Relaxed point defects in TeSe4Mg5 (I4/m)

Each is one defect in a periodic cell, named by the atoms that it adds and removes. Nearby atoms may have rearranged, and its site needn't be the most stable one. Unless it was free, the lattice is the bulk crystal's, which may come from another functional.

Mg in place of one Te atom (Mg26Se20Te4, charge +2), loosely relaxed in r2SCAN+rVV10:
50
Lattice="0 8.7769 -5.5701 8.7769 0 -5.5701 -4.3885 -4.3885 -8.3552" pbc="T T T"
Se 1.8 3.499 -16.805
Mg 4.436 4.347 -16.644
Mg 3.416 -1.258 -13.884
Mg -0.028 0.072 -13.934
Se 2.6 1.084 -13.929
Mg 5.351 1.686 -13.917
Se -0.965 2.717 -13.94
Mg 1.598 3.561 -13.899
Te 4.396 4.436 -13.882
Se 3.536 -1.775 -11.195
Mg -2.734 -0.945 -11.152
Mg 6.041 -0.926 -11.162
Te 0.013 -0.023 -11.179
Se -3.489 1.765 -11.184
Se -1.791 5.289 -11.198
Mg 0.838 5.998 -11.159
Mg 0.958 -2.759 -11.144
Mg 2.738 0.969 -11.115
Se 5.291 1.719 -11.122
Mg -0.936 2.74 -11.14
Se 1.688 3.497 -11.107
Mg 4.312 4.304 -11.114
Se 7.087 5.285 -11.085
Se 3.323 6.993 -11.116
Mg 5.713 7.578 -11.092
Mg -1.618 -3.421 -8.374
Se 0.891 -2.64 -8.398
Mg 3.441 -1.639 -8.351
Se -2.706 -0.914 -8.398
Mg 0.029 0.029 -8.416
Se 2.708 0.888 -8.363
Mg 5.36 1.62 -8.352
Se -0.897 2.661 -8.377
Mg 1.649 3.449 -8.351
Te 4.419 4.383 -8.338
Mg -1.634 5.303 -8.331
Mg 7.155 5.332 -8.344
Se 0.876 6.154 -8.302
Mg 3.44 7.115 -8.334
Se 6.254 -0.903 -8.197
Se 7.932 2.553 -8.233
Te -0.026 -0.001 -5.664
Mg 8.206 0.251 -5.727
Mg 2.779 0.908 -5.59
Se 5.466 1.628 -5.557
Mg -0.932 2.727 -5.582
Se 1.773 3.433 -5.571
Mg 0.971 5.956 -5.562
Mg 0.137 -0.052 -2.988
Se 2.644 0.876 -2.776

Mg in place of one Te atom (Mg26Se20Te4, charge +4), loosely relaxed in r2SCAN+rVV10:
50
Lattice="0 8.7769 -5.5701 8.7769 0 -5.5701 -4.3885 -4.3885 -8.3552" pbc="T T T"
Se 2.183 3.72 -17.542
Mg 4.531 4.373 -16.58
Mg -0.007 0.194 -13.953
Se 2.643 1.232 -14.023
Mg 5.402 1.744 -13.957
Se -0.964 2.746 -13.965
Mg 3.574 -1.063 -13.757
Te 4.427 4.502 -13.824
Mg 1.597 3.602 -13.617
Mg 6.07 -0.965 -11.308
Se -1.789 5.277 -11.251
Mg 0.957 -2.725 -11.233
Se 3.579 -1.748 -11.225
Te 0.039 0.002 -11.164
Se -3.455 1.756 -11.191
Mg -0.939 2.694 -11.16
Mg 5.646 6.788 -11.239
Mg -2.714 -0.975 -11.125
Se 5.332 1.618 -11.087
Mg 4.225 3.951 -11.106
Mg 0.862 5.984 -11.138
Se 3.244 7.091 -11.103
Mg 2.728 0.893 -11.045
Se 1.669 3.48 -11.016
Se 7.254 4.977 -11.003
Se 0.999 -2.662 -8.465
Mg -1.46 -3.318 -8.398
Se -2.58 -0.849 -8.396
Mg 0.08 0.072 -8.405
Se 2.717 0.94 -8.353
Se -0.868 2.662 -8.428
Te 4.479 4.548 -8.424
Mg 7.167 5.544 -8.375
Mg 3.289 7.111 -8.384
Mg 3.429 -1.569 -8.3
Mg 5.304 1.731 -8.347
Mg -1.592 5.233 -8.315
Mg 1.697 3.475 -8.25
Se 0.837 6.148 -8.2
Se 6.272 -0.927 -7.962
Se 7.987 2.255 -7.793
Mg 7.001 0.539 -5.962
Mg -0.887 2.569 -5.816
Te -0.034 -0.05 -5.6
Mg 2.783 0.929 -5.557
Se 5.153 2.075 -5.573
Se 1.735 3.364 -5.519
Mg 1.029 5.807 -5.514
Mg 0.195 -0.087 -2.925
Se 2.683 0.86 -2.702

Mg in place of one Te atom (Mg26Se20Te4, charge -2), relaxed in r2SCAN+rVV10:
50
Lattice="0 8.7769 -5.5701 8.7769 0 -5.5701 -4.3885 -4.3885 -8.3552" pbc="T T T"
Mg 4.364 4.421 -16.77
Se 1.661 3.471 -16.684
Te 4.445 4.367 -13.965
Mg 3.269 -1.708 -13.925
Se 2.674 0.883 -13.928
Mg 5.318 1.543 -13.932
Se -0.729 2.555 -13.875
Mg 1.724 3.438 -13.939
Mg -1.633 5.101 -13.859
Mg 0.922 -2.757 -11.155
Mg 5.981 -0.999 -11.152
Se 5.292 1.773 -11.172
Se 1.781 3.476 -11.16
Mg 4.412 4.448 -11.17
Se 7.154 5.492 -11.18
Se 3.505 7.061 -11.167
Mg 6.02 8.058 -11.207
Se 3.398 -1.664 -11.133
Mg -2.771 -0.977 -11.111
Te -0.026 -0.007 -11.108
Mg 2.741 0.956 -11.137
Se -3.449 1.671 -11.109
Mg -0.936 2.748 -11.102
Se -1.59 5.303 -11.05
Mg 0.983 6.034 -11.12
Mg 3.405 -1.651 -8.377
Se 5.978 -0.92 -8.446
Mg 5.325 1.635 -8.394
Se 7.839 2.712 -8.388
Mg 1.648 3.426 -8.36
Te 4.414 4.389 -8.389
Mg 7.16 5.36 -8.385
Se 0.991 6.047 -8.364
Se 0.883 -2.679 -8.33
Se -2.765 -1.108 -8.317
Mg -0.023 -0.065 -8.327
Se 2.608 0.907 -8.337
Se -0.903 2.61 -8.325
Mg -1.592 5.383 -8.344
Mg 3.468 7.14 -8.342
Mg 2.664 0.945 -5.559
Se 5.117 1.828 -5.622
Mg -0.929 2.841 -5.566
Se 1.715 3.5 -5.569
Mg 4.389 4.386 -5.571
Mg 1.12 6.091 -5.573
Mg -0.001 8.774 -5.571
Te -0.057 0.017 -5.532
Se 2.728 0.913 -2.814
Mg 0.029 -0.038 -2.727

Mg in place of one Te atom (Mg26Se20Te4, charge +3, atomic moments summing to 0.3 μB), loosely relaxed in r2SCAN+rVV10:
50
Lattice="0 8.7769 -5.5701 8.7769 0 -5.5701 -4.3885 -4.3885 -8.3552" pbc="T T T"
Se 1.963 3.592 -17.237
Mg 4.471 4.367 -16.687
Mg 0.018 0.121 -13.957
Se 2.648 1.195 -13.982
Mg 5.387 1.739 -13.952
Se -0.937 2.734 -13.973
Mg 3.52 -1.14 -13.851
Te 4.413 4.506 -13.87
Mg 1.601 3.599 -13.707
Mg 6.059 -0.953 -11.349
Mg 0.947 -2.731 -11.185
Se 3.567 -1.756 -11.214
Mg -2.72 -0.941 -11.176
Te 0.031 0.005 -11.161
Se -3.465 1.789 -11.214
Se -1.794 5.292 -11.218
Mg 2.733 0.909 -11.084
Se 5.315 1.633 -11.098
Mg -0.943 2.713 -11.141
Se 1.669 3.481 -11.058
Mg 4.235 4.011 -11.135
Se 7.24 5.056 -11.056
Mg 0.83 5.986 -11.143
Mg 5.632 6.906 -11.136
Se 3.226 7.063 -11.132
Mg -1.586 -3.383 -8.396
Se 0.92 -2.656 -8.432
Se -2.626 -0.861 -8.43
Mg 0.055 0.066 -8.38
Se 2.721 0.922 -8.353
Se -0.875 2.659 -8.385
Te 4.452 4.48 -8.423
Mg 3.405 7.138 -8.382
Mg 3.384 -1.599 -8.324
Mg 5.345 1.681 -8.326
Mg 1.682 3.481 -8.289
Mg -1.586 5.28 -8.311
Mg 7.192 5.351 -8.348
Se 0.882 6.158 -8.255
Se 7.95 2.496 -8.084
Se 6.325 -0.874 -7.887
Mg 7.337 0.405 -5.767
Mg -0.884 2.605 -5.669
Te -0.045 -0.034 -5.573
Mg 2.813 0.934 -5.573
Se 5.331 1.97 -5.564
Se 1.799 3.407 -5.556
Mg 1.028 5.896 -5.565
Mg 0.177 -0.033 -2.847
Se 2.666 0.883 -2.741

Mg in place of one Te atom (Mg26Se20Te4, charge -1, atomic moments summing to 0.3 μB), relaxed in r2SCAN+rVV10:
50
Lattice="0 8.7769 -5.5701 8.7769 0 -5.5701 -4.3885 -4.3885 -8.3552" pbc="T T T"
Se 1.695 3.469 -16.681
Mg 4.358 4.436 -16.711
Mg 3.452 -1.638 -13.883
Se 2.661 0.89 -13.927
Mg 5.326 1.632 -13.937
Se -0.874 2.633 -13.907
Mg 1.643 3.439 -13.938
Te 4.394 4.382 -13.931
Mg 0.936 -2.76 -11.162
Se 1.75 3.464 -11.167
Se 7.025 5.278 -11.159
Se 3.487 7.031 -11.15
Mg 6.009 7.844 -11.15
Se 3.446 -1.684 -11.087
Mg 6.01 -0.953 -11.142
Mg -2.761 -0.937 -11.129
Te -0.012 -0.001 -11.137
Mg 2.744 0.936 -11.134
Se -3.495 1.731 -11.138
Se 5.279 1.732 -11.14
Mg -0.957 2.747 -11.149
Mg 4.388 4.373 -11.144
Se -1.698 5.295 -11.108
Mg 0.94 6.007 -11.149
Se 6.087 -0.911 -8.389
Mg 0 0.01 -8.352
Se -0.891 2.651 -8.357
Se 7.885 2.653 -8.359
Mg 1.645 3.447 -8.363
Te 4.401 4.384 -8.359
Mg -1.621 5.337 -8.354
Mg 7.15 5.32 -8.368
Se 0.942 6.067 -8.41
Mg -1.622 -3.462 -8.347
Se 0.9 -2.648 -8.346
Mg 3.449 -1.624 -8.349
Se -2.636 -0.895 -8.338
Se 2.638 0.919 -8.33
Mg 5.347 1.636 -8.348
Mg 3.454 7.143 -8.334
Te -0.005 0.001 -5.566
Mg 2.746 0.944 -5.559
Se 5.263 1.751 -5.59
Mg -0.938 2.751 -5.56
Se 1.728 3.494 -5.57
Mg 4.389 4.386 -5.57
Mg 0.938 6.022 -5.614
Mg -0.001 8.774 -5.57
Mg 0.034 -0.052 -2.785
Se 2.694 0.915 -2.816

One Se vacancy (Mg50Se39Te10, charge +2), relaxed in r2SCAN+rVV10:
99
Lattice="-8.7769 -8.7769 -5.5701 -13.1654 4.3885 -2.7851 8.7769 0 -11.1402" pbc="T T T"
Se -10.535 -3.461 -16.756
Se -3.593 -7.076 -16.727
Se -7.066 -5.287 -16.748
Mg -13.184 -4.412 -16.717
Mg -4.447 -4.373 -16.72
Mg -7.847 -2.749 -16.72
Se -9.682 -6.127 -13.959
Se -0.87 -6.109 -13.98
Mg -7.14 -5.323 -14.018
Se 0.916 -2.724 -14.003
Se -7.879 -2.627 -13.961
Mg -3.487 -7.15 -13.912
Te -13.158 -4.371 -13.932
Te -4.378 -4.394 -13.949
Mg -10.398 -3.476 -13.901
Mg -1.643 -3.462 -13.934
Mg -5.308 -1.636 -13.931
Se -2.645 -0.906 -13.944
Mg 0.02 -0.069 -13.93
Mg -8.757 0.01 -13.948
Se -6.118 0.921 -13.949
Mg -3.452 1.641 -13.939
Se -11.43 -0.895 -13.818
Mg 1.61 -5.357 -13.602
Se -7.034 -5.269 -11.266
Mg -6.017 -7.851 -11.19
Mg -9.734 -6.024 -11.18
Mg -7.848 -2.732 -11.199
Se 3.487 -1.766 -11.16
Mg -2.769 -0.933 -11.155
Te -0.023 -0.031 -11.151
Mg 2.682 0.901 -11.158
Se -3.503 1.741 -11.169
Se -7.035 3.499 -11.164
Se -3.494 -7.024 -11.147
Mg -0.957 -6.03 -11.103
Se -15.818 -5.268 -11.142
Mg -13.178 -4.37 -11.145
Mg -4.364 -4.376 -11.144
Se -10.505 -3.493 -11.129
Se -1.739 -3.495 -11.137
Mg -16.611 -2.742 -11.146
Mg 0.939 -2.743 -11.086
Se -14.073 -1.717 -11.117
Se -5.291 -1.746 -11.147
Mg -11.531 -0.924 -11.063
Mg 6.024 -0.933 -11.149
Te -8.766 -0.003 -11.141
Mg -6.029 0.933 -11.136
Mg -0.95 2.745 -11.137
Mg -7.168 -5.328 -8.695
Mg -15.888 -5.336 -8.381
Te -13.157 -4.387 -8.354
Mg -10.402 -3.455 -8.362
Mg -1.627 -3.444 -8.38
Se -16.695 -2.61 -8.357
Mg -14.055 -1.638 -8.35
Mg -5.308 -1.628 -8.372
Mg 3.461 -1.632 -8.378
Se -2.655 -0.904 -8.358
Mg -8.755 0.005 -8.366
Mg 0.005 -0.014 -8.357
Se 2.637 0.892 -8.382
Mg -3.462 1.638 -8.376
Se -9.652 2.681 -8.364
Mg -7.119 3.464 -8.363
Se -6.14 -7.818 -8.312
Se -9.642 -6.109 -8.307
Te -4.465 -4.412 -8.302
Mg -19.072 -3.714 -8.35
Se -7.85 -2.709 -8.293
Se 0.91 -2.645 -8.336
Se -11.397 -0.89 -8.33
Se -6.122 0.899 -8.349
Mg -12.155 1.673 -8.349
Te -8.715 -8.638 -5.578
Mg -10.01 -6.091 -5.573
Mg -4.042 -4.272 -5.579
Se -10.43 -3.516 -5.583
Se -1.623 -3.442 -5.568
Mg -7.918 -2.494 -5.584
Se -5.296 -1.792 -5.573
Se -14.06 -1.727 -5.584
Mg -11.535 -0.917 -5.561
Mg -2.743 -0.889 -5.585
Te 0.013 0.035 -5.569
Te -8.809 0.104 -5.578
Mg -14.798 0.942 -5.557
Mg -6.027 0.946 -5.577
Se -3.498 1.74 -5.571
Se -12.263 1.763 -5.559
Mg -9.725 2.82 -5.599
Te -4.476 -4.42 -2.861
Mg -5.305 -1.639 -2.784
Se -2.649 -0.901 -2.788
Mg -0.014 -0.015 -2.791
Se -6.141 0.874 -2.806
Mg -3.483 1.622 -2.814
Se -9.641 2.57 -2.787

One Te vacancy (Mg50Se40Te9, charge +2), relaxed in r2SCAN+rVV10:
99
Lattice="-8.7769 -8.7769 -5.5701 -13.1654 4.3885 -2.7851 8.7769 0 -11.1402" pbc="T T T"
Se -10.595 -3.509 -16.809
Se -3.402 -7.112 -16.712
Se -7.028 -5.281 -16.725
Mg -4.402 -4.353 -16.697
Mg -7.815 -2.737 -16.711
Mg -13.167 -4.398 -16.588
Se -0.88 -6.229 -14.023
Mg -3.47 -7.155 -13.924
Se -9.685 -6.107 -13.948
Mg -7.141 -5.326 -13.931
Mg 1.635 -5.324 -13.924
Te -13.169 -4.399 -13.862
Te -4.387 -4.409 -13.93
Mg -10.418 -3.458 -13.906
Mg -1.638 -3.495 -13.929
Se 0.883 -2.683 -13.943
Se -7.887 -2.639 -13.947
Mg -5.321 -1.631 -13.93
Se -2.629 -0.961 -13.926
Se -11.448 -0.932 -13.938
Mg -8.819 -0.021 -13.93
Se -6.065 0.988 -13.927
Mg -3.387 1.478 -13.92
Mg -6.024 -7.841 -11.165
Mg -9.712 -6.024 -11.157
Se -1.746 -3.534 -11.163
Se 3.405 -1.771 -11.151
Se -5.291 -1.733 -11.159
Mg -2.752 -0.961 -11.152
Te -0.029 0.007 -11.174
Se -3.517 1.828 -11.235
Se -6.963 3.507 -11.228
Se -3.495 -7.058 -11.127
Mg -0.935 -6.048 -11.104
Se -15.826 -5.276 -11.114
Se -7.045 -5.296 -11.138
Mg -13.167 -4.385 -11.088
Mg -4.4 -4.394 -11.141
Se -10.502 -3.497 -11.098
Mg -7.846 -2.753 -11.135
Mg 0.878 -2.779 -11.148
Mg -16.586 -2.741 -11.138
Se -14.046 -1.735 -11.122
Mg 5.849 -1.01 -11.136
Mg -11.525 -0.92 -11.143
Te -8.776 0.014 -11.148
Mg -6.022 0.927 -11.135
Mg 2.752 0.934 -11.144
Mg -0.927 2.759 -11.145
Mg -12.24 -7.147 -8.351
Mg -15.919 -5.322 -8.352
Mg -7.145 -5.314 -8.361
Mg -1.642 -3.467 -8.354
Mg -19.016 -3.378 -8.361
Se 0.879 -2.653 -8.375
Mg -5.321 -1.635 -8.361
Mg 3.419 -1.647 -8.358
Se -2.665 -0.891 -8.399
Mg -8.767 0.007 -8.356
Mg 0 -0.003 -8.409
Se -6.122 0.908 -8.359
Se 2.66 0.888 -8.383
Mg -12.232 1.66 -8.392
Se -9.672 2.67 -8.37
Se -6.205 -7.895 -8.268
Se -9.65 -6.216 -8.261
Te -13.138 -4.396 -8.322
Te -4.39 -4.402 -8.349
Mg -10.415 -3.427 -8.344
Se -7.876 -2.655 -8.337
Se -16.572 -2.617 -8.346
Mg -14.045 -1.609 -8.349
Se -11.421 -0.854 -8.333
Mg -3.455 1.636 -8.339
Mg -7.143 3.453 -8.332
Mg -9.779 -5.866 -5.576
Se -7.101 -5.375 -5.57
Mg -4.348 -4.366 -5.567
Se -1.719 -3.456 -5.558
Se -10.538 -3.426 -5.571
Mg -7.846 -2.757 -5.567
Se -14.05 -1.705 -5.554
Mg -11.529 -0.893 -5.567
Mg -2.749 -0.93 -5.591
Te -8.779 0.021 -5.567
Te 0.002 0.011 -5.635
Mg -14.802 0.936 -5.573
Mg -6.026 0.939 -5.566
Mg -9.697 2.767 -5.573
Se -5.28 -1.749 -5.549
Se -3.483 1.719 -5.548
Se -12.287 1.841 -5.474
Mg 0 0.01 -2.908
Te -4.389 -4.388 -2.786
Mg -5.352 -1.651 -2.786
Mg -8.765 -0.035 -2.799
Se -6.139 0.893 -2.772
Se -9.765 2.725 -2.784
Se -2.573 -0.879 -2.688

Te in place of one Mg atom (Mg49Se40Te11, charge +2), loosely relaxed in r2SCAN+rVV10:
100
Lattice="-8.7769 -8.7769 -5.5701 -13.1654 4.3885 -2.7851 8.7769 0 -11.1402" pbc="T T T"
Se -3.474 -7.055 -16.697
Se -7.038 -5.273 -16.69
Te -13.167 -4.388 -16.706
Mg -4.358 -4.392 -16.673
Se -10.543 -3.469 -16.71
Mg -7.692 -2.708 -16.708
Te -8.776 -0.021 -16.704
Mg -3.451 1.639 -13.984
Mg -3.528 -7.14 -13.928
Se -0.914 -6.151 -13.922
Se -9.69 -6.11 -13.937
Mg -7.144 -5.317 -13.914
Mg 1.64 -5.246 -13.926
Te -4.358 -4.381 -13.912
Mg -10.379 -3.438 -13.872
Mg -1.667 -3.317 -13.934
Se -7.868 -2.645 -13.934
Se 0.887 -2.647 -13.92
Mg -5.318 -1.619 -13.918
Se -11.436 -0.915 -13.933
Se -2.657 -0.855 -13.906
Mg -8.777 0.001 -13.925
Se -6.117 0.917 -13.917
Te -13.161 -4.403 -13.821
Se -7.038 -5.289 -11.151
Se -1.73 -3.533 -11.159
Mg 5.991 -0.95 -11.192
Te -0.031 -0.004 -11.153
Mg 2.756 0.929 -11.15
Mg -6.026 -7.848 -11.149
Se -3.48 -7.066 -11.149
Mg -9.703 -6.018 -11.15
Mg -0.937 -6.028 -11.081
Se -15.803 -5.284 -11.133
Mg -4.401 -4.428 -11.131
Se -10.526 -3.483 -11.14
Mg -16.623 -2.755 -11.138
Mg -7.841 -2.754 -11.133
Mg 0.93 -2.767 -11.147
Se -14.062 -1.769 -11.135
Se -5.274 -1.741 -11.144
Se 3.48 -1.743 -11.13
Mg -2.72 -1.071 -11.131
Mg -11.534 -0.932 -11.141
Te -8.778 0.021 -11.145
Mg -6.029 0.858 -11.139
Se -3.474 1.765 -11.143
Mg -0.859 2.753 -11.137
Se -7.011 3.469 -11.14
Mg -13.166 -4.394 -10.999
Se -6.139 -7.881 -8.362
Se -9.674 -6.14 -8.359
Mg -7.147 -5.313 -8.361
Te -4.394 -4.4 -8.352
Mg -19.155 -3.431 -8.413
Mg -10.41 -3.443 -8.352
Se 0.851 -2.671 -8.37
Se -7.88 -2.65 -8.36
Mg 3.304 -1.68 -8.357
Se -11.424 -0.893 -8.36
Se -2.662 -0.91 -8.379
Mg -8.778 -0.005 -8.358
Mg -0.029 0.005 -8.392
Se -6.115 0.906 -8.363
Se 2.651 0.885 -8.374
Mg -12.248 1.631 -8.361
Se -9.685 2.649 -8.38
Mg -12.239 -7.147 -8.345
Mg -15.916 -5.317 -8.345
Te -13.156 -4.39 -8.284
Mg -1.664 -3.48 -8.333
Se -16.644 -2.649 -8.331
Mg -14.082 -1.631 -8.349
Mg -5.329 -1.639 -8.346
Mg -3.444 1.598 -8.297
Mg -7.174 3.431 -8.297
Mg -9.721 -5.985 -5.628
Se -7.05 -5.295 -5.563
Mg -4.387 -4.384 -5.566
Se -1.741 -3.495 -5.565
Mg -7.835 -2.749 -5.579
Se -14.015 -1.716 -5.554
Se -5.285 -1.739 -5.566
Mg -11.5 -0.908 -5.592
Mg -2.754 -0.946 -5.573
Te -8.769 0.011 -5.573
Te -0.009 0.001 -5.641
Mg -14.796 0.933 -5.568
Mg -6.017 0.924 -5.564
Se -12.268 1.769 -5.575
Se -3.49 1.751 -5.565
Mg -9.707 2.755 -5.572
Se -10.502 -3.477 -5.544
Mg 0.001 0.006 -2.925
Mg -5.324 -1.634 -2.792
Se -2.639 -0.906 -2.784
Mg -8.764 0.04 -2.793
Se -6.127 0.902 -2.773
Se -9.685 2.678 -2.775
Te -0.004 0.015 -0.102

One Mg vacancy (Mg49Se40Te10, charge -2), relaxed in r2SCAN+rVV10:
99
Lattice="-8.7769 -8.7769 -5.5701 -13.1654 4.3885 -2.7851 8.7769 0 -11.1402" pbc="T T T"
Te -13.165 -4.394 -19.374
Se -3.497 -7.032 -16.723
Se -7.023 -5.305 -16.73
Se -10.368 -3.455 -16.713
Mg -7.842 -2.761 -16.712
Te -13.165 -4.385 -14.047
Mg -10.451 -3.471 -13.992
Se -2.651 -0.911 -13.953
Mg -3.362 -7.157 -13.924
Se -9.669 -6.135 -13.915
Se -0.937 -5.975 -13.927
Mg 1.618 -5.418 -13.924
Mg -7.147 -5.32 -13.942
Te -4.42 -4.398 -13.939
Mg -1.64 -3.449 -13.937
Se -7.885 -2.653 -13.907
Se 0.908 -2.632 -13.933
Mg -5.325 -1.651 -13.912
Se -11.42 -0.878 -13.921
Mg -8.777 -0.001 -13.927
Mg 0.001 -0.012 -13.916
Se -6.134 0.877 -13.932
Mg -3.474 1.665 -13.86
Mg -13.166 -4.388 -11.276
Mg -0.915 -6.056 -11.208
Se -15.828 -5.291 -11.159
Mg -4.39 -4.378 -11.152
Se -10.507 -3.494 -11.151
Mg 0.936 -2.739 -11.156
Se -14.061 -1.715 -11.16
Se 3.496 -1.737 -11.161
Mg -6.025 -7.849 -11.133
Se -3.5 -7.022 -11.131
Mg -9.715 -6.029 -11.133
Se -7.047 -5.293 -11.129
Se -1.737 -3.479 -11.116
Mg -16.615 -2.755 -11.144
Mg -7.845 -2.759 -11.149
Se -5.296 -1.758 -11.134
Mg -11.524 -0.939 -11.15
Mg -2.749 -0.942 -11.131
Mg 6.063 -0.918 -11.076
Te -8.773 -0.024 -11.139
Te 0.03 0.009 -11.127
Mg 2.758 0.929 -11.126
Mg -6.007 1.028 -11.144
Se -3.453 1.585 -11.142
Mg -1.027 2.767 -11.144
Se -7.185 3.453 -11.14
Mg -12.227 -7.138 -8.366
Mg -15.917 -5.319 -8.365
Mg -7.145 -5.331 -8.351
Te -13.171 -4.388 -8.416
Te -4.393 -4.384 -8.356
Mg -10.416 -3.463 -8.367
Mg -1.634 -3.446 -8.361
Se -7.88 -2.652 -8.351
Se -16.655 -2.649 -8.388
Mg -14.103 -1.644 -8.379
Mg -5.312 -1.632 -8.364
Mg 3.453 -1.629 -8.356
Se -11.43 -0.892 -8.362
Mg -8.774 0.01 -8.359
Se -6.133 0.889 -8.352
Mg -3.471 1.675 -8.423
Mg -7.103 3.478 -8.422
Se -6.114 -7.877 -8.338
Se -9.679 -6.117 -8.346
Mg -19.227 -3.479 -8.291
Se 0.906 -2.642 -8.343
Se -2.64 -0.894 -8.315
Mg 0.005 0.014 -8.321
Se 2.634 0.914 -8.338
Mg -12.229 1.643 -8.334
Se -9.676 2.648 -8.325
Se -7.033 -5.279 -5.576
Mg -13.17 -4.404 -5.604
Mg -4.393 -4.399 -5.569
Se -10.526 -3.496 -5.612
Se -1.736 -3.497 -5.566
Mg -7.854 -2.758 -5.563
Se -14.072 -1.748 -5.584
Se -5.286 -1.738 -5.577
Mg -11.532 -0.944 -5.567
Mg -2.749 -0.927 -5.561
Te -8.773 -0.007 -5.573
Mg -14.807 0.937 -5.563
Mg -6.021 0.94 -5.577
Se -12.27 1.714 -5.553
Se -3.487 1.727 -5.582
Mg -9.716 2.753 -5.57
Mg -9.695 -6.065 -5.505
Te 0.005 -0.001 -5.508
Te -4.393 -4.366 -2.789
Mg -5.321 -1.631 -2.779
Se -2.658 -0.896 -2.777
Se -6.119 0.903 -2.799
Se -9.665 2.631 -2.797
Mg 0 -0.002 -2.649
